Relaxed structures: amorphous Co38B25Ga19Ni18

A learned potential made each cell by melting and quenching, and DFT then relaxed it at 0 K.

A cell of the glass, with its volume free (25 B, 38 Co, 19 Ga and 18 Ni atoms), relaxed in r2SCAN:
100
Lattice="10.0481 0 0 0 10.0481 0 0 0 10.0481" pbc="T T T"
Ga 0.029 2.08 0.071
Ga 3.06 2.059 0.163
Ga 4.367 9.561 0.373
Ni 3.649 7.24 0.459
Ga 8.306 9.445 0.474
Co 7.653 7.103 0.555
Ni 7.695 2.115 0.731
Co 1.36 3.995 0.68
Co 0.255 7.621 0.716
B 5.661 7.363 0.918
Ga 9.521 5.372 0.976
Ga 5.457 3.005 1.212
Ni 7.286 4.512 1.248
Co 2.285 9.068 1.498
Co 1.48 1.539 1.838
Ga 2.017 5.971 1.788
B 0.28 9.287 1.864
Co 3.292 3.387 2.019
Co 4.856 5.696 2.031
B 6.749 8.246 1.996
Ni 6.502 0.313 2.111
Co 9.18 0.837 2.3
Ni 9.531 3.293 2.285
Ni 4.822 8.473 2.409
Co 3.697 0.646 2.537
Ga 7.729 6.223 2.778
Co 8.594 8.452 2.847
B 1.424 3.412 2.861
Ga 7.402 2.389 3.103
Ni 0.905 7.672 3.053
B 4.45 4.106 3.354
B 2.749 8.996 3.436
Ni 5.097 2.296 3.524
Co 3.305 7.054 3.481
B 0.463 1.97 3.552
B 7.987 0.078 3.7
B 6.51 9.01 3.653
Co 1.029 10.035 3.674
Co 6.325 4.692 3.839
Ni 2.585 4.74 3.96
Co 2.625 2.15 4.068
B 4.564 5.625 4.174
Ni 5.916 7.164 4.289
Ga 8.576 4.172 4.546
Ga 0.614 5.926 4.648
B 9.87 8.105 4.678
Co 4.288 9.176 4.714
Co 6.501 0.606 4.853
Co 0.677 3.465 4.872
Co 8.961 1.384 4.956
Co 8.114 6.448 5.133
B 0.975 1.459 5.198
Co 1.932 8.121 5.157
Co 6.655 3.008 5.433
Co 8.103 8.87 5.382
Co 4.413 4.043 5.467
B 6.05 8.803 5.498
Ga 4.566 1.547 5.723
B 5.856 5.557 5.724
Co 4.006 6.619 5.826
Co 2.514 0.328 5.881
Co 0.257 9.656 5.98
Ni 2.063 5.169 6.428
B 3.408 8.505 6.405
Ga 2.487 2.9 6.521
Ni 9.556 4.973 6.665
Co 0.159 7.33 6.701
B 2.316 7.043 6.843
Co 6.324 7.33 6.823
B 8.534 0.193 6.856
Ga 8.492 2.891 6.988
B 6.886 9.438 7.005
B 5.719 3.386 7.12
B 8.31 6.669 7.079
Co 6.646 1.422 7.208
Ni 0.479 1.713 7.176
Co 4.847 9.648 7.199
Co 7.13 5.022 7.329
Co 4.569 4.96 7.652
Co 1.877 8.754 7.75
B 9.984 9.706 7.944
Ni 4.385 2.287 8.138
Co 8.356 8.472 8.104
Ga 2.546 0.822 8.225
Ga 4.178 7.409 8.23
Ga 0.995 4.212 8.356
B 7.292 6.769 8.581
Co 8.595 0.928 8.7
Ni 1.879 6.437 8.745
Co 9.267 6.221 8.768
B 0.308 7.991 8.784
Ni 6.392 3.435 9.051
Ni 6.108 8.474 9.128
Co 8.837 3.771 9.155
Ga 6.147 0.938 9.425
B 7.55 5.226 9.446
Co 5.675 5.896 9.594
B 1.939 8.213 9.731
Ni 0.731 9.896 9.807
Ga 3.551 4.727 9.891

A cell of the glass, with its volume free (25 B, 38 Co, 19 Ga and 18 Ni atoms), relaxed in r2SCAN:
100
Lattice="10.0476 0 0 0 10.0476 0 0 0 10.0476" pbc="T T T"
Ni 7.912 2.212 0.015
Ni 1.51 0.399 0.072
B 8.99 3.916 0.079
Ga 6.303 7.596 0.056
B 9.374 7.338 0.428
B 6.205 5.162 0.556
Co 4.364 8.973 0.568
B 2.853 7.461 0.749
Ni 5.743 3.203 0.844
Ga 3.379 1.514 0.88
Ni 0.117 5.356 0.941
Co 3.372 3.99 1.038
Ni 4.47 6.349 0.954
Co 0.998 8.054 1.238
Ga 9.547 0.34 1.27
Co 7.847 4.314 1.642
B 1.53 4.183 1.722
Ga 5.695 0.893 1.804
B 8.548 6.258 1.787
Co 8.287 8.268 1.779
Ga 9.514 2.825 2.106
Co 6.63 6.386 2.212
Ni 2.209 5.97 2.252
Co 1.787 2.317 2.391
Co 5.94 8.691 2.451
Ga 1.975 9.903 2.459
Ni 3.457 7.96 2.586
Ga 4.811 4.849 2.786
Ni 4.221 2.466 3.023
B 2.724 3.953 3.146
Co 9.93 6.652 3.062
Ga 6.664 3.017 3.219
Ga 7.818 0.092 3.309
B 8.218 5.437 3.329
B 1.634 7.728 3.387
Co 9.941 9.075 3.426
Ni 0.755 4.347 3.615
Ni 4.083 9.96 3.675
B 2.797 1.386 3.914
Co 0.026 1.38 3.954
Ga 5.148 7.15 4.178
Ni 6.018 1.094 4.322
Ga 7.886 7.595 4.277
Co 8.586 3.728 4.427
Ni 6.501 5.293 4.485
B 9.404 5.599 4.636
Ga 2.488 5.654 4.785
Co 3.096 8.017 5.007
Co 1.825 10.034 5.004
Co 1.84 2.695 5.063
Ni 4.137 3.869 5.076
Ni 0.618 7.582 5.152
Co 8.161 1.467 5.302
B 9.946 9.526 5.349
Ni 3.961 1.395 5.707
B 9.92 2.921 5.753
Co 6.543 3.117 5.777
Ga 5.21 9.215 5.766
Co 0.477 4.901 6.095
Co 0.111 1.026 6.481
Co 7.98 4.901 6.454
Ni 6.794 7.338 6.539
B 2.107 1.289 6.627
B 3.023 2.949 6.667
Ga 5.495 5.217 6.733
Ga 9.197 6.923 6.804
Co 6.287 1.093 6.872
Ga 8.054 9.597 7.003
Co 3.047 4.911 7.148
Ga 2.018 7.121 7.052
Co 3.016 9.5 7.111
Co 8.375 2.524 7.395
Co 0.4 8.857 7.398
Co 1.109 3.03 7.485
B 4.53 0.623 7.585
Ni 4.847 2.969 7.551
B 1.331 0.532 8.06
B 7.589 6.117 8.056
B 1.326 4.946 8.188
Co 5.606 8.986 8.171
Ga 4.282 7.065 8.304
Co 9.423 4.64 8.365
Co 2.962 1.646 8.479
B 6.659 2.25 8.45
Co 6.959 4.206 8.714
B 2.823 3.754 8.78
Co 8.323 8.084 8.834
Ni 9.452 0.578 8.862
Co 0.419 6.753 8.938
B 3.796 9.792 8.945
B 9.651 2.613 8.986
Co 2.282 8.373 9.148
Co 4.699 4.808 9.176
Co 5.272 1.161 9.393
B 4.289 2.934 9.523
B 0.217 8.767 9.495
Co 2.469 5.745 9.652
Ga 7.255 9.989 9.759
Co 1.191 3.379 9.933
Co 8.014 5.931 9.952

A cell of the glass, with its volume free (25 B, 38 Co, 19 Ga and 18 Ni atoms), relaxed in r2SCAN:
100
Lattice="10.0429 0 0 0 10.0429 0 0 0 10.0429" pbc="T T T"
Co 1.335 1.443 0.305
Ni 5.296 7.405 0.341
Co 9.501 9.218 0.251
B 4.859 9.429 0.338
B 1.628 9.498 0.293
Co 2.468 3.772 0.584
B 3.294 1.903 0.658
Ga 8.865 4.489 0.772
Ni 8.574 2.074 0.937
B 5.605 5.453 1.004
Co 5.219 1.209 1.232
Co 7.287 9.872 1.346
Ga 8.48 7.136 1.402
Co 3.18 10.025 1.471
Ga 4.511 3.628 1.605
Co 0.923 5.366 1.645
Co 1.31 7.897 1.622
Ga 3.429 6.678 1.68
Co 6.803 3.891 1.772
Ga 0.489 2.908 2.112
B 6.982 1.756 2.15
Co 5.137 8.72 2.297
Ga 1.01 0.175 2.389
B 8.591 0.764 2.545
Co 6.357 6.357 2.548
B 7.054 8.377 2.642
B 2.369 4.471 2.652
Ni 2.822 2.332 2.816
B 0.161 6.727 2.818
Co 9.067 8.812 2.862
Ni 8.783 5.222 2.952
Ni 8.324 2.63 3.433
Co 5.608 2.575 3.497
B 5.952 4.547 3.509
Ga 4.391 0.482 3.614
Ni 6.916 0.263 3.744
Co 2.01 6.407 3.734
B 0.841 8.141 3.675
Ni 2.778 8.824 3.724
Co 3.895 4.387 3.938
Ni 0.769 4.377 3.975
B 7.474 5.957 4.137
Ga 4.351 6.958 4.078
Ni 9.776 0.723 4.189
Co 6.794 7.861 4.474
Co 9.579 6.827 4.627
B 4.013 2.409 4.827
Ga 2.171 0.85 5.169
Ni 5.832 5.612 5.292
Ga 9.846 2.75 5.378
Ga 6.786 3.225 5.356
Ni 8.509 4.77 5.411
Ga 8.769 8.926 5.375
Co 1.14 8.613 5.63
B 6.547 9.486 5.639
Co 5.4 1.079 5.687
Ga 2.448 3.778 5.672
B 1.165 6.577 5.733
Ni 4.763 8.545 5.745
B 7.671 6.57 5.76
Co 7.878 1.119 6.036
Co 3.12 6.126 6.154
Co 0.134 0.627 6.541
Co 0.618 4.868 6.546
Co 3.592 2.118 6.921
Co 9.279 6.901 6.997
Co 6.995 7.962 6.999
Ga 4.787 4.297 7.138
Ga 3.038 9.104 7.165
B 6.506 0.205 7.265
Ni 8.707 3.2 7.435
Co 7.134 5.178 7.377
Co 1.244 2.3 7.489
Ni 6.307 2.49 7.467
Ga 5.167 6.823 7.74
Co 1.469 7.199 7.724
B 4.994 1.03 7.832
Co 8.519 9.622 7.817
B 9.125 5.051 7.996
Co 2.575 4.264 8.134
B 3.141 6.229 8.176
B 0.876 5.345 8.38
B 7.957 6.592 8.354
B 9.787 8.215 8.441
Ni 5.191 9.122 8.374
Co 1.098 9.699 8.412
Ga 9.401 1.446 8.905
B 2.536 2.433 9.025
Co 3.453 0.584 9.154
Ni 4.542 2.759 9.214
Co 6.725 0.927 9.297
Co 0.416 3.687 9.33
Ga 6.892 3.514 9.401
Ga 7.241 8.423 9.444
Co 9.668 6.449 9.452
Co 4.367 5.282 9.571
B 1.049 7.957 9.649
Ni 3.109 8.235 9.593
Co 2.062 6.046 9.834
Ni 7.15 5.871 9.962

A cell of the glass, with its volume free (25 B, 38 Co, 19 Ga and 18 Ni atoms), relaxed in r2SCAN:
100
Lattice="10.0386 0 0 0 10.0386 0 0 0 10.0386" pbc="T T T"
Co 5.997 9.101 0.049
Ni 3.005 5.643 0.189
Co 9.88 0.848 0.372
Ga 3.775 8.262 0.552
Ga 1.228 9.103 0.613
Co 0.869 3.662 0.796
B 8.69 6.868 0.815
Co 4.97 4.401 0.956
Co 7.273 5.238 1.036
Co 1.948 1.527 1.226
Co 8.152 2.626 1.192
Ga 4.306 1.057 1.301
B 2.686 4.142 1.529
B 1.526 5.489 1.59
Co 7 7.609 1.692
Ga 8.075 10.001 1.698
B 0.057 2.042 1.92
Co 2.032 7.337 1.863
Co 9.591 5.566 1.984
B 5.655 6.055 2.022
Ni 9.576 8.1 2.217
B 9.567 3.628 2.269
Ga 6.079 2.662 2.362
Co 2.988 9.582 2.513
Co 3.585 5.651 2.607
Co 3.772 3.123 2.737
Ga 5.536 9.184 2.711
B 7.923 3.954 2.792
Ni 0.741 0.536 3.105
B 2.744 1.479 3.113
B 3.579 7.596 3.132
Co 1.359 3.183 3.163
Ni 7.452 5.75 3.404
Co 7.026 0.918 3.623
B 9.31 6.704 3.613
Co 5.47 7.059 3.733
Co 9.067 2.384 3.776
B 9.655 4.503 3.849
Ni 1.24 5.771 3.771
Co 4.704 1.061 3.921
Ga 1.56 8.246 3.987
Ga 5.14 4.653 4.094
B 2.774 4.408 4.154
Ni 7.889 8.006 4.3
B 2.784 0.312 4.446
Co 7.015 3.335 4.634
Co 3.965 8.798 4.641
Ga 8.948 0.097 4.681
B 0.814 1.857 4.689
Co 2.826 2.43 4.935
Co 3.487 6.344 4.978
Ni 9.006 5.781 5.344
B 8.844 3.724 5.36
Co 0.911 3.895 5.536
Ga 6.094 9.247 5.531
Co 1.114 0.032 5.6
Ga 9.885 7.989 5.833
Ga 6.69 6.606 5.91
Ni 7.097 1.274 6.006
Ga 4.999 2.351 5.988
B 4.353 7.853 6.234
B 1.55 1.856 6.319
Co 9.492 2.008 6.286
B 7.526 4.353 6.39
Co 5.637 4.536 6.405
Ni 2.358 8.13 6.418
Co 3.37 0.488 6.493
Ga 3.082 4.68 6.525
Co 0.973 6.047 6.793
Co 8.268 9.362 7.068
Co 9.269 4.358 7.318
Ni 4.677 6.398 7.447
B 0.832 2.933 7.523
B 8.187 1.287 7.628
Ni 2.947 2.63 7.619
Ni 7.068 2.952 7.922
Ga 5.61 0.616 8.015
Ga 8.91 6.812 7.957
B 2.395 9.415 7.967
Co 1.162 0.896 8.06
Co 6.64 7.96 8.052
Ni 0.528 8.597 8.138
Ni 4.236 8.655 8.126
Ni 7.013 5.364 8.429
B 9.353 0.176 8.529
Ga 2.452 6.967 8.459
Ga 4.759 4.189 8.592
Co 1.436 4.523 8.564
Co 9.409 2.439 8.807
Ni 3.396 0.676 9.183
B 1.474 2.435 9.271
Ni 7.585 0.789 9.423
Ga 9.076 4.647 9.681
Co 8.617 8.563 9.737
B 6.806 3.776 9.837
B 7.251 7.034 9.756
Ni 5.671 2.195 9.895
Co 5.328 6.562 9.924
Co 3.234 3.054 10.019
Co 0.525 6.679 9.986
